Relaxed structures from a DFT study of an adlayer of atomic N on Ni-terminated δ-Ni2Si(100) (axes b < a < c)

They can include metastable forms and reference structures, such as a clean host or a free molecule. Learned potentials proposed many of the starting structures, and made any amorphous part.

A slab (NNi48Si24), relaxed in rev-vdW-DF2 with the first 32 atoms held:
73
Lattice="10.2355 0 0 -0.551 10.2207 0 0 0 22.5" pbc="T T F"
Ni 0.311 1.679 6
Ni 7.85 4.234 6
Ni 5.154 6.789 6
Ni 2.457 9.344 6
Ni 4.737 0.949 6.646
Ni 2.041 3.504 6.646
Ni 9.58 6.059 6.646
Ni 6.883 8.614 6.646
Si 9.008 0.055 6.872
Si 6.311 2.61 6.872
Si 3.615 5.165 6.872
Si 0.918 7.72 6.872
Si 2.542 1.332 7.232
Si -0.155 3.887 7.232
Si 7.384 6.443 7.232
Si 4.687 8.998 7.232
Ni 8.507 2.226 7.459
Ni 5.81 4.782 7.459
Ni 3.114 7.337 7.459
Ni 0.417 9.892 7.459
Ni 6.777 0.401 8.104
Ni 4.081 2.956 8.104
Ni 1.384 5.511 8.104
Ni 8.923 8.067 8.104
Ni 0.762 2.154 8.508
Ni 8.3 4.709 8.508
Ni 5.604 7.264 8.508
Ni 2.907 9.819 8.508
Ni 9.268 0.329 9.154
Ni 6.571 2.884 9.154
Ni 3.874 5.439 9.154
Ni 1.178 7.994 9.154
Si 4.997 1.222 9.331
Si 2.305 3.773 9.357
Si 9.842 6.336 9.354
Si 7.137 8.892 9.357
Si 8.729 2.467 9.782
Si 6.038 5.017 9.782
Si 3.358 7.581 9.762
Si 0.647 10.15 9.762
Ni 2.78 1.582 9.942
Ni 0.079 4.148 9.914
Ni 7.631 6.691 9.913
Ni 4.923 9.249 9.942
Ni 7.201 0.85 10.544
Ni 4.509 3.401 10.544
Ni 1.819 5.951 10.568
Ni 9.34 8.524 10.567
Ni 0.347 1.764 11.009
Ni 5.235 6.832 11.009
Ni 7.869 4.257 11.06
Ni 2.509 9.401 11.069
Ni 4.743 0.956 11.559
Ni 2.027 3.48 11.603
Ni 9.527 6.004 11.613
Ni 6.858 8.601 11.602
Si 1.001 7.808 11.926
Ni 8.489 2.17 12.24
Si -0.167 3.807 12.214
Ni 5.752 4.764 12.239
Si 7.303 6.429 12.213
Ni 3.183 7.276 12.181
Ni 0.351 9.96 12.181
Si 2.565 1.315 12.274
Si 6.265 2.564 12.267
Si 3.518 5.046 12.325
Si 4.666 9.022 12.274
Si 8.341 10.175 12.325
Ni 6.714 0.393 12.933
Ni 4.074 2.896 12.933
Ni 1.275 5.465 12.945
Ni 8.884 7.959 12.943
N 0.181 6.943 13.234

A slab (NNi48Si24), relaxed in rev-vdW-DF2 with the first 32 atoms held:
73
Lattice="10.2355 0 0 -0.551 10.2207 0 0 0 22.5" pbc="T T F"
Ni 0.311 1.679 6
Ni 7.85 4.234 6
Ni 5.154 6.789 6
Ni 2.457 9.344 6
Ni 4.737 0.949 6.646
Ni 2.041 3.504 6.646
Ni 9.58 6.059 6.646
Ni 6.883 8.614 6.646
Si 9.008 0.055 6.872
Si 6.311 2.61 6.872
Si 3.615 5.165 6.872
Si 0.918 7.72 6.872
Si 2.542 1.332 7.232
Si -0.155 3.887 7.232
Si 7.384 6.443 7.232
Si 4.687 8.998 7.232
Ni 8.507 2.226 7.459
Ni 5.81 4.782 7.459
Ni 3.114 7.337 7.459
Ni 0.417 9.892 7.459
Ni 6.777 0.401 8.104
Ni 4.081 2.956 8.104
Ni 1.384 5.511 8.104
Ni 8.923 8.067 8.104
Ni 0.762 2.154 8.508
Ni 8.3 4.709 8.508
Ni 5.604 7.264 8.508
Ni 2.907 9.819 8.508
Ni 9.268 0.329 9.154
Ni 6.571 2.884 9.154
Ni 3.874 5.439 9.154
Ni 1.178 7.994 9.154
Si 4.989 1.226 9.335
Si 2.3 3.768 9.336
Si 9.837 6.326 9.314
Si 7.147 8.902 9.382
Si 8.74 2.461 9.796
Si 6.031 5.044 9.777
Si 3.365 7.576 9.779
Si 0.644 10.14 9.76
Ni 2.76 1.575 9.936
Ni 0.077 4.12 9.922
Ni 7.635 6.723 9.915
Ni 4.926 9.252 9.928
Ni 7.176 0.852 10.547
Ni 4.487 3.416 10.538
Ni 1.841 5.908 10.52
Ni 9.379 8.564 10.604
Ni 7.865 4.329 10.995
Ni 5.271 6.893 11.048
Ni 2.431 9.355 11.05
Ni 0.282 1.574 11.134
Ni 4.662 0.906 11.548
Ni 9.567 6.005 11.531
Ni 1.972 3.43 11.565
Ni 6.951 8.651 11.641
Si 0.932 7.598 11.999
Ni 8.374 2.309 12.192
Si 6.147 2.575 12.207
Ni 5.766 4.797 12.209
Si 7.413 6.43 12.247
Ni 3.154 7.27 12.194
Si 2.499 1.269 12.266
Si -0.184 3.846 12.263
Si 3.517 5.041 12.267
Si 4.685 8.985 12.251
Si 8.867 0.164 12.418
Ni 0.475 9.769 12.552
Ni 6.639 0.446 12.905
Ni 3.996 2.891 12.899
Ni 1.336 5.459 12.871
Ni 9.038 7.929 12.983
N 9.238 9.598 13.651

A slab (N4Ni48Si24), relaxed in rev-vdW-DF2 with the first 32 atoms held:
76
Lattice="10.2355 0 0 -0.551 10.2207 0 0 0 22.5" pbc="T T F"
Ni 0.311 1.679 6
Ni 7.85 4.234 6
Ni 5.154 6.789 6
Ni 2.457 9.344 6
Ni 4.737 0.949 6.646
Ni 2.041 3.504 6.646
Ni 9.58 6.059 6.646
Ni 6.883 8.614 6.646
Si 9.008 0.055 6.872
Si 6.311 2.61 6.872
Si 3.615 5.165 6.872
Si 0.918 7.72 6.872
Si 2.542 1.332 7.232
Si -0.155 3.887 7.232
Si 7.384 6.443 7.232
Si 4.687 8.998 7.232
Ni 8.507 2.226 7.459
Ni 5.81 4.782 7.459
Ni 3.114 7.337 7.459
Ni 0.417 9.892 7.459
Ni 6.777 0.401 8.104
Ni 4.081 2.956 8.104
Ni 1.384 5.511 8.104
Ni 8.923 8.067 8.104
Ni 0.762 2.154 8.508
Ni 8.3 4.709 8.508
Ni 5.604 7.264 8.508
Ni 2.907 9.819 8.508
Ni 9.268 0.329 9.154
Ni 6.571 2.884 9.154
Ni 3.874 5.439 9.154
Ni 1.178 7.994 9.154
Si 4.996 1.222 9.341
Si 2.3 3.777 9.341
Si 9.838 6.332 9.341
Si 7.142 8.887 9.341
Si 8.755 2.489 9.732
Si 6.059 5.044 9.732
Si 3.362 7.599 9.732
Si 0.665 10.154 9.732
Ni 2.797 1.601 9.912
Ni 0.1 4.156 9.912
Ni 7.639 6.711 9.912
Ni 4.942 9.267 9.912
Ni 7.218 0.867 10.607
Ni 4.522 3.422 10.607
Ni 1.825 5.977 10.607
Ni 9.364 8.532 10.607
Ni 0.398 1.77 11.026
Ni 7.937 4.325 11.026
Ni 5.24 6.88 11.026
Ni 2.544 9.436 11.026
Ni 4.747 0.959 11.626
Ni 2.051 3.514 11.626
Ni 9.589 6.069 11.626
Ni 6.893 8.624 11.625
Si 9.063 0.114 12.024
Si 6.367 2.669 12.025
Si 3.671 5.224 12.025
Si 0.974 7.779 12.025
Si 2.526 1.316 12.202
Ni 8.539 2.26 12.161
Si -0.17 3.871 12.202
Ni 5.842 4.815 12.161
Si 7.369 6.426 12.202
Ni 3.145 7.37 12.161
Si 4.672 8.981 12.202
Ni 0.449 9.926 12.161
Ni 6.665 0.283 13.097
Ni 3.969 2.838 13.097
Ni 1.272 5.393 13.097
Ni 8.811 7.948 13.097
N 5.521 1.776 13.299
N 2.824 4.331 13.299
N 0.128 6.886 13.299
N 7.666 9.441 13.299

A slab (N4Ni48Si24), relaxed in rev-vdW-DF2 with the first 32 atoms held:
76
Lattice="10.2355 0 0 -0.551 10.2207 0 0 0 22.5" pbc="T T F"
Ni 0.311 1.679 6
Ni 7.85 4.234 6
Ni 5.154 6.789 6
Ni 2.457 9.344 6
Ni 4.737 0.949 6.646
Ni 2.041 3.504 6.646
Ni 9.58 6.059 6.646
Ni 6.883 8.614 6.646
Si 9.008 0.055 6.872
Si 6.311 2.61 6.872
Si 3.615 5.165 6.872
Si 0.918 7.72 6.872
Si 2.542 1.332 7.232
Si -0.155 3.887 7.232
Si 7.384 6.443 7.232
Si 4.687 8.998 7.232
Ni 8.507 2.226 7.459
Ni 5.81 4.782 7.459
Ni 3.114 7.337 7.459
Ni 0.417 9.892 7.459
Ni 6.777 0.401 8.104
Ni 4.081 2.956 8.104
Ni 1.384 5.511 8.104
Ni 8.923 8.067 8.104
Ni 0.762 2.154 8.508
Ni 8.3 4.709 8.508
Ni 5.604 7.264 8.508
Ni 2.907 9.819 8.508
Ni 9.268 0.329 9.154
Ni 6.571 2.884 9.154
Ni 3.874 5.439 9.154
Ni 1.178 7.994 9.154
Si 4.998 1.224 9.341
Si 2.299 3.785 9.338
Si 7.15 8.887 9.338
Si 9.858 6.353 9.419
Si 8.766 2.488 9.737
Si 6.057 5.054 9.737
Si 3.321 7.588 9.761
Si 0.656 10.113 9.761
Ni 2.79 1.597 9.882
Ni 0.097 4.15 9.936
Ni 7.633 6.708 9.936
Ni 4.939 9.26 9.882
Ni 7.213 0.868 10.588
Ni 4.524 3.417 10.588
Ni 1.844 5.926 10.596
Ni 9.312 8.549 10.596
Ni 7.944 4.332 11.023
Ni 2.513 9.404 10.967
Ni 0.406 1.67 11.063
Ni 5.139 6.883 11.063
Ni 4.714 0.924 11.621
Ni 2.071 3.466 11.598
Ni 6.843 8.643 11.598
Ni 9.607 6.088 11.673
Si 9.101 0.106 12.018
Si 6.361 2.663 11.971
Si 3.661 5.261 12.018
Ni 8.539 2.258 12.14
Ni 5.84 4.815 12.14
Si 2.495 1.287 12.162
Si -0.165 3.875 12.217
Si 7.372 6.432 12.217
Si 4.645 8.949 12.162
Ni 3.017 7.413 12.298
Ni 0.498 9.799 12.298
N 1.739 8.586 12.915
Ni 6.636 0.29 13.068
Ni 3.978 2.809 13.068
Ni 1.37 5.293 13.052
Si 0.565 7.348 13.102
Ni 8.705 8.041 13.052
N 5.53 1.785 13.262
N 2.904 4.293 13.306
N 7.625 9.519 13.306

A slab (N4Ni48Si24), relaxed in rev-vdW-DF2 with the first 32 atoms held:
76
Lattice="10.2355 0 0 -0.551 10.2207 0 0 0 22.5" pbc="T T F"
Ni 0.311 1.679 6
Ni 7.85 4.234 6
Ni 5.154 6.789 6
Ni 2.457 9.344 6
Ni 4.737 0.949 6.646
Ni 2.041 3.504 6.646
Ni 9.58 6.059 6.646
Ni 6.883 8.614 6.646
Si 9.008 0.055 6.872
Si 6.311 2.61 6.872
Si 3.615 5.165 6.872
Si 0.918 7.72 6.872
Si 2.542 1.332 7.232
Si -0.155 3.887 7.232
Si 7.384 6.443 7.232
Si 4.687 8.998 7.232
Ni 8.507 2.226 7.459
Ni 5.81 4.782 7.459
Ni 3.114 7.337 7.459
Ni 0.417 9.892 7.459
Ni 6.777 0.401 8.104
Ni 4.081 2.956 8.104
Ni 1.384 5.511 8.104
Ni 8.923 8.067 8.104
Ni 0.762 2.154 8.508
Ni 8.3 4.709 8.508
Ni 5.604 7.264 8.508
Ni 2.907 9.819 8.508
Ni 9.268 0.329 9.154
Ni 6.571 2.884 9.154
Ni 3.874 5.439 9.154
Ni 1.178 7.994 9.154
Si 4.997 1.223 9.337
Si 2.297 3.773 9.316
Si 9.837 6.336 9.37
Si 7.151 8.899 9.407
Si 6.069 5.058 9.727
Si 3.373 7.605 9.731
Si 0.63 10.147 9.748
Si 8.751 2.449 9.759
Ni 2.787 1.6 9.894
Ni 0.097 4.147 9.902
Ni 4.926 9.268 9.93
Ni 7.648 6.714 9.955
Ni 7.152 0.87 10.58
Ni 4.516 3.445 10.595
Ni 1.851 5.936 10.59
Ni 9.39 8.513 10.614
Ni 0.355 1.68 11.035
Ni 7.95 4.27 11.014
Ni 5.31 6.946 11.031
Ni 2.444 9.448 11.034
Ni 4.67 0.962 11.598
Ni 2.024 3.454 11.589
Ni 9.584 5.994 11.658
Ni 6.995 8.733 11.692
Si 1.014 7.758 11.885
Si 6.328 2.702 11.983
Si 3.683 5.218 11.993
Ni 5.884 4.881 12.112
Ni 3.202 7.391 12.105
Si 2.447 1.253 12.169
Ni 8.48 2.162 12.195
Si 10.029 3.75 12.181
Si 4.756 8.997 12.232
Si 7.394 6.535 12.268
Ni 0.367 9.867 12.425
Si 8.771 0.068 12.836
Ni 6.58 0.447 13.016
Ni 3.883 2.783 13.072
Ni 1.261 5.263 13.056
Ni 9.035 7.908 13.091
N 2.832 4.301 13.247
N 0.291 6.796 13.205
N 5.462 1.873 13.298
N 9.419 9.585 13.822

A slab (N4Ni48Si24), relaxed in rev-vdW-DF2 with the first 32 atoms held:
76
Lattice="10.2355 0 0 -0.551 10.2207 0 0 0 22.5" pbc="T T F"
Ni 0.311 1.679 6
Ni 7.85 4.234 6
Ni 5.154 6.789 6
Ni 2.457 9.344 6
Ni 4.737 0.949 6.646
Ni 2.041 3.504 6.646
Ni 9.58 6.059 6.646
Ni 6.883 8.614 6.646
Si 9.008 0.055 6.872
Si 6.311 2.61 6.872
Si 3.615 5.165 6.872
Si 0.918 7.72 6.872
Si 2.542 1.332 7.232
Si -0.155 3.887 7.232
Si 7.384 6.443 7.232
Si 4.687 8.998 7.232
Ni 8.507 2.226 7.459
Ni 5.81 4.782 7.459
Ni 3.114 7.337 7.459
Ni 0.417 9.892 7.459
Ni 6.777 0.401 8.104
Ni 4.081 2.956 8.104
Ni 1.384 5.511 8.104
Ni 8.923 8.067 8.104
Ni 0.762 2.154 8.508
Ni 8.3 4.709 8.508
Ni 5.604 7.264 8.508
Ni 2.907 9.819 8.508
Ni 9.268 0.329 9.154
Ni 6.571 2.884 9.154
Ni 3.874 5.439 9.154
Ni 1.178 7.994 9.154
Si 4.992 1.229 9.328
Si 9.852 6.337 9.331
Si 2.306 3.782 9.366
Si 7.145 8.891 9.373
Si 0.669 10.151 9.741
Si 8.72 2.493 9.753
Si 6.04 5.025 9.753
Si 3.372 7.583 9.753
Ni 2.788 1.596 9.929
Ni 0.087 4.158 9.891
Ni 7.656 6.71 9.881
Ni 4.936 9.265 9.915
Ni 7.203 0.836 10.562
Ni 9.38 8.509 10.599
Ni 4.476 3.483 10.652
Ni 1.873 5.962 10.667
Ni 5.321 6.871 10.944
Ni 0.291 1.734 11.021
Ni 7.86 4.323 11.033
Ni 2.556 9.411 11.023
Ni 4.769 1.038 11.581
Ni 1.919 3.43 11.611
Ni 9.628 6.06 11.599
Ni 6.906 8.6 11.661
Si 9.064 0.138 11.972
Si 1.075 7.766 12.118
Si 2.565 1.255 12.221
Ni 8.374 2.248 12.213
Si 9.932 3.804 12.152
Si 3.445 5.065 12.199
Si 7.438 6.408 12.171
Ni 3.285 7.432 12.197
Si 4.695 9.158 12.228
Ni 0.447 9.897 12.154
Ni 5.833 4.833 12.309
Si 6.177 2.596 12.361
N 4.618 6.227 12.74
Ni 6.795 0.362 12.997
Ni 3.897 2.859 13.043
Ni 8.867 7.967 13.092
Ni 1.087 5.212 13.173
N 0.143 6.837 13.289
N 7.745 9.469 13.292
N 2.599 4.165 13.448

A slab (N6Ni48Si24), relaxed in rev-vdW-DF2 with the first 32 atoms held:
78
Lattice="10.2355 0 0 -0.551 10.2207 0 0 0 22.5" pbc="T T F"
Ni 0.311 1.679 6
Ni 7.85 4.234 6
Ni 5.154 6.789 6
Ni 2.457 9.344 6
Ni 4.737 0.949 6.646
Ni 2.041 3.504 6.646
Ni 9.58 6.059 6.646
Ni 6.883 8.614 6.646
Si 9.008 0.055 6.872
Si 6.311 2.61 6.872
Si 3.615 5.165 6.872
Si 0.918 7.72 6.872
Si 2.542 1.332 7.232
Si -0.155 3.887 7.232
Si 7.384 6.443 7.232
Si 4.687 8.998 7.232
Ni 8.507 2.226 7.459
Ni 5.81 4.782 7.459
Ni 3.114 7.337 7.459
Ni 0.417 9.892 7.459
Ni 6.777 0.401 8.104
Ni 4.081 2.956 8.104
Ni 1.384 5.511 8.104
Ni 8.923 8.067 8.104
Ni 0.762 2.154 8.508
Ni 8.3 4.709 8.508
Ni 5.604 7.264 8.508
Ni 2.907 9.819 8.508
Ni 9.268 0.329 9.154
Ni 6.571 2.884 9.154
Ni 3.874 5.439 9.154
Ni 1.178 7.994 9.154
Si 2.293 3.771 9.345
Si 5.03 1.202 9.363
Si 9.85 6.375 9.438
Si 7.143 8.915 9.529
Si 0.616 10.13 9.741
Ni 2.829 1.602 9.841
Si 8.73 2.447 9.773
Si 6.062 5.041 9.762
Si 3.328 7.596 9.755
Ni 0.067 4.178 9.88
Ni 7.627 6.693 9.972
Ni 4.912 9.247 10.058
Ni 1.831 5.838 10.513
Ni 7.163 0.893 10.627
Ni 4.531 3.401 10.595
Ni 9.281 8.491 10.581
Ni 0.473 1.887 10.856
Ni 2.427 9.461 10.975
Ni 8.035 4.276 11.096
Ni 5.206 6.913 11.092
Ni 4.717 0.96 11.644
Ni 2.05 3.505 11.65
Ni 9.695 6.185 11.734
Ni 6.85 8.627 11.817
Si 3.726 5.214 11.996
Ni 2.911 7.26 12.043
Ni 0.214 10.088 12.038
Si 2.496 1.319 12.101
Si 6.556 2.63 12.149
Ni 5.904 4.78 12.115
Si -0.16 3.882 12.193
Ni 8.749 2.064 12.26
Si 7.42 6.419 12.26
Si 4.366 9.002 12.454
Ni 3.972 2.837 13.081
Ni 1.336 5.407 13.066
Ni 6.533 0.214 13.159
N 0.378 6.997 13.221
Ni 8.878 7.969 13.208
N 5.5 1.781 13.281
N 2.866 4.347 13.279
Si 1.224 8.53 13.295
N 2.949 8.585 13.436
N 7.5 9.351 13.463
Si 9.314 0.32 13.553
N -0.09 9.498 13.926

A slab (N6Ni48Si24), relaxed in rev-vdW-DF2 with the first 32 atoms held:
78
Lattice="10.2355 0 0 -0.551 10.2207 0 0 0 22.5" pbc="T T F"
Ni 0.311 1.679 6
Ni 7.85 4.234 6
Ni 5.154 6.789 6
Ni 2.457 9.344 6
Ni 4.737 0.949 6.646
Ni 2.041 3.504 6.646
Ni 9.58 6.059 6.646
Ni 6.883 8.614 6.646
Si 9.008 0.055 6.872
Si 6.311 2.61 6.872
Si 3.615 5.165 6.872
Si 0.918 7.72 6.872
Si 2.542 1.332 7.232
Si -0.155 3.887 7.232
Si 7.384 6.443 7.232
Si 4.687 8.998 7.232
Ni 8.507 2.226 7.459
Ni 5.81 4.782 7.459
Ni 3.114 7.337 7.459
Ni 0.417 9.892 7.459
Ni 6.777 0.401 8.104
Ni 4.081 2.956 8.104
Ni 1.384 5.511 8.104
Ni 8.923 8.067 8.104
Ni 0.762 2.154 8.508
Ni 8.3 4.709 8.508
Ni 5.604 7.264 8.508
Ni 2.907 9.819 8.508
Ni 9.268 0.329 9.154
Ni 6.571 2.884 9.154
Ni 3.874 5.439 9.154
Ni 1.178 7.994 9.154
Si 5.012 1.239 9.323
Si 9.854 6.349 9.324
Si 2.306 3.784 9.369
Si 7.149 8.895 9.37
Si 8.742 2.477 9.754
Si 6.047 5.03 9.754
Si 3.349 7.587 9.754
Si 0.654 10.141 9.754
Ni 2.815 1.595 9.871
Ni 0.093 4.175 9.871
Ni 7.658 6.705 9.871
Ni 4.935 9.285 9.872
Ni 7.257 0.839 10.674
Ni 4.493 3.459 10.674
Ni 1.864 5.95 10.674
Ni 9.335 8.569 10.673
Ni 0.395 1.767 10.909
Ni 5.237 6.877 10.909
Ni 7.894 4.28 11.06
Ni 2.501 9.391 11.06
Ni 4.809 1.024 11.587
Ni 1.976 3.435 11.626
Ni 9.65 6.134 11.588
Ni 6.817 8.546 11.627
Si 2.588 1.259 12.133
Si 10.005 3.929 12.132
Si 7.43 6.37 12.133
Si 4.612 9.04 12.133
Ni 8.598 2.246 12.236
Si 6.42 2.725 12.206
Ni 5.825 4.874 12.236
Si 3.473 5.016 12.244
Ni 3.205 7.356 12.235
Si 1.028 7.836 12.205
Ni 0.431 9.984 12.235
Si 8.316 10.126 12.243
N 10.005 1.107 12.768
N 4.612 6.218 12.768
Ni 6.54 0.177 13.206
Ni 3.869 2.707 13.206
Ni 1.147 5.286 13.206
Ni 8.711 7.818 13.205
N 5.494 1.747 13.342
N 0.101 6.858 13.341
N 2.616 4.111 13.466
N 7.458 9.221 13.466

A slab (N6Ni48Si24), relaxed in rev-vdW-DF2 with the first 32 atoms held:
78
Lattice="10.2355 0 0 -0.551 10.2207 0 0 0 22.5" pbc="T T F"
Ni 0.311 1.679 6
Ni 7.85 4.234 6
Ni 5.154 6.789 6
Ni 2.457 9.344 6
Ni 4.737 0.949 6.646
Ni 2.041 3.504 6.646
Ni 9.58 6.059 6.646
Ni 6.883 8.614 6.646
Si 9.008 0.055 6.872
Si 6.311 2.61 6.872
Si 3.615 5.165 6.872
Si 0.918 7.72 6.872
Si 2.542 1.332 7.232
Si -0.155 3.887 7.232
Si 7.384 6.443 7.232
Si 4.687 8.998 7.232
Ni 8.507 2.226 7.459
Ni 5.81 4.782 7.459
Ni 3.114 7.337 7.459
Ni 0.417 9.892 7.459
Ni 6.777 0.401 8.104
Ni 4.081 2.956 8.104
Ni 1.384 5.511 8.104
Ni 8.923 8.067 8.104
Ni 0.762 2.154 8.508
Ni 8.3 4.709 8.508
Ni 5.604 7.264 8.508
Ni 2.907 9.819 8.508
Ni 9.268 0.329 9.154
Ni 6.571 2.884 9.154
Ni 3.874 5.439 9.154
Ni 1.178 7.994 9.154
Si 4.996 1.218 9.356
Si 2.287 3.805 9.408
Si 7.187 8.908 9.389
Si 9.859 6.36 9.451
Si 3.322 7.59 9.747
Ni 2.773 1.61 9.85
Si 8.765 2.435 9.787
Si 6.046 5.028 9.755
Si 0.63 10.101 9.77
Ni 7.621 6.694 9.903
Ni 4.981 9.252 9.869
Ni 0.073 4.142 9.958
Ni 7.163 0.9 10.589
Ni 4.469 3.382 10.569
Ni 1.827 5.946 10.607
Ni 9.304 8.482 10.6
Ni 2.662 9.483 10.851
Ni 0.394 1.619 11.096
Ni 7.92 4.207 11.099
Ni 5.105 6.885 11.061
Ni 4.723 0.95 11.647
Ni 6.853 8.638 11.63
Ni 1.949 3.526 11.728
Ni 9.556 6.056 11.708
Si 6.423 2.631 12.037
Si 3.596 5.375 12.027
Si 2.517 1.304 12.111
Ni 5.729 4.742 12.118
Si 7.216 6.34 12.124
Si 4.596 8.955 12.144
Ni 0.714 9.63 12.084
Si 9.992 3.822 12.243
Ni 8.605 2.083 12.337
Ni 2.855 7.539 12.351
Si 9.573 0.184 13.086
Ni 6.647 0.298 13.066
Ni 3.964 2.862 13.068
N 2.843 4.354 13.243
Ni 8.484 7.753 13.18
N 7.583 9.41 13.211
N 5.499 1.784 13.286
Ni 1.3 5.515 13.262
N -0.253 6.678 13.451
Si 0.79 8.024 13.75
N 2.225 7.137 14.045
N 0.041 9.541 13.95

A slab (N8Ni48Si24), relaxed in rev-vdW-DF2 with the first 32 atoms held:
80
Lattice="10.2355 0 0 -0.551 10.2207 0 0 0 22.5" pbc="T T F"
Ni 0.311 1.679 6
Ni 7.85 4.234 6
Ni 5.154 6.789 6
Ni 2.457 9.344 6
Ni 4.737 0.949 6.646
Ni 2.041 3.504 6.646
Ni 9.58 6.059 6.646
Ni 6.883 8.614 6.646
Si 9.008 0.055 6.872
Si 6.311 2.61 6.872
Si 3.615 5.165 6.872
Si 0.918 7.72 6.872
Si 2.542 1.332 7.232
Si -0.155 3.887 7.232
Si 7.384 6.443 7.232
Si 4.687 8.998 7.232
Ni 8.507 2.226 7.459
Ni 5.81 4.782 7.459
Ni 3.114 7.337 7.459
Ni 0.417 9.892 7.459
Ni 6.777 0.401 8.104
Ni 4.081 2.956 8.104
Ni 1.384 5.511 8.104
Ni 8.923 8.067 8.104
Ni 0.762 2.154 8.508
Ni 8.3 4.709 8.508
Ni 5.604 7.264 8.508
Ni 2.907 9.819 8.508
Ni 9.268 0.329 9.154
Ni 6.571 2.884 9.154
Ni 3.874 5.439 9.154
Ni 1.178 7.994 9.154
Si 5.003 1.221 9.268
Si 2.282 3.753 9.277
Si 7.146 8.874 9.263
Si 9.803 6.315 9.371
Si 3.377 7.633 9.698
Si 8.726 2.453 9.769
Si 6.092 5.038 9.806
Si 0.609 10.14 9.808
Ni 2.769 1.573 9.894
Ni 0.114 4.141 9.945
Ni 4.922 9.282 9.914
Ni 7.619 6.689 10.112
Ni 7.175 0.893 10.533
Ni 4.54 3.383 10.521
Ni 1.884 6.004 10.563
Ni 9.328 8.453 10.596
Ni 0.312 1.77 10.98
Ni 8.019 4.23 11.024
Ni 5.169 6.99 11.007
Ni 2.481 9.406 11.081
Ni 6.845 8.765 11.423
Ni 4.704 0.997 11.452
Ni 2.147 3.445 11.541
Si 3.731 5.089 11.706
Ni 9.779 6.029 11.657
Si 1.073 7.845 11.793
Si 2.486 1.224 12.214
Si -0.099 3.795 12.312
Si 4.729 9.166 12.319
Ni 0.161 10.011 12.329
Ni 8.499 2.206 12.469
Si 5.575 2.87 12.484
Ni 6.416 5.333 12.462
Si 7.948 7.021 12.505
N 7.164 3.57 12.65
N 4.745 6.101 12.707
Ni 3.332 7.415 12.653
N 9.379 0.635 12.995
Ni 1.713 5.528 13.018
Si 7.805 9.527 13.317
N 1.277 3.745 13.381
N 6.071 9.595 13.409
N 1.683 7.292 13.521
Ni 5.569 0.892 13.68
Ni -0.077 7.689 13.679
Ni 2.862 2.893 13.774
N 4.595 2.407 13.879
N 8.347 8 13.918

A slab (N8Ni48Si24), relaxed in rev-vdW-DF2 with the first 32 atoms held:
80
Lattice="10.2355 0 0 -0.551 10.2207 0 0 0 22.5" pbc="T T F"
Ni 0.311 1.679 6
Ni 7.85 4.234 6
Ni 5.154 6.789 6
Ni 2.457 9.344 6
Ni 4.737 0.949 6.646
Ni 2.041 3.504 6.646
Ni 9.58 6.059 6.646
Ni 6.883 8.614 6.646
Si 9.008 0.055 6.872
Si 6.311 2.61 6.872
Si 3.615 5.165 6.872
Si 0.918 7.72 6.872
Si 2.542 1.332 7.232
Si -0.155 3.887 7.232
Si 7.384 6.443 7.232
Si 4.687 8.998 7.232
Ni 8.507 2.226 7.459
Ni 5.81 4.782 7.459
Ni 3.114 7.337 7.459
Ni 0.417 9.892 7.459
Ni 6.777 0.401 8.104
Ni 4.081 2.956 8.104
Ni 1.384 5.511 8.104
Ni 8.923 8.067 8.104
Ni 0.762 2.154 8.508
Ni 8.3 4.709 8.508
Ni 5.604 7.264 8.508
Ni 2.907 9.819 8.508
Ni 9.268 0.329 9.154
Ni 6.571 2.884 9.154
Ni 3.874 5.439 9.154
Ni 1.178 7.994 9.154
Si 9.812 6.298 9.191
Si 4.999 1.19 9.361
Si 2.278 3.765 9.398
Si 7.139 8.903 9.414
Si 6.06 5.067 9.735
Si 0.656 10.173 9.748
Si 8.751 2.433 9.797
Si 3.387 7.641 9.75
Ni 2.811 1.633 9.913
Ni 7.641 6.682 9.856
Ni 0.078 4.124 9.959
Ni 4.944 9.265 10.142
Ni 1.915 5.875 10.545
Ni 9.391 8.558 10.546
Ni 7.186 0.826 10.607
Ni 4.448 3.588 10.654
Ni 0.414 1.704 10.974
Ni 7.909 4.281 10.965
Ni 5.251 6.859 10.956
Ni 2.507 9.6 11.046
Ni 9.562 6.165 11.38
Si 1.095 7.683 11.476
Ni 4.801 1.152 11.639
Ni 7.098 8.354 11.582
Si 6.432 2.846 11.782
Ni 1.807 3.521 11.807
Si 3.498 5.37 12.065
Si 2.585 1.429 12.226
Ni 8.627 2.043 12.302
Si 9.771 3.971 12.352
Si 5.224 9.482 12.498
Ni 5.977 5.101 12.645
Ni 3.516 7.975 12.625
Ni 0.379 10.102 12.566
N 4.639 6.5 12.758
N 1.68 8.657 12.833
Ni 3.963 3.167 13.049
Ni 1.138 5.613 13.036
Si 7.89 6.274 13.016
N 9.482 0.561 13.058
N 2.601 4.489 13.299
Ni -0.155 7.897 13.276
Si 7.726 9.609 13.346
N 5.779 3.343 13.449
N 9.435 5.427 13.354
N 8.163 7.936 13.506
Ni 6.302 1.605 13.632
N 6.141 10.02 13.9
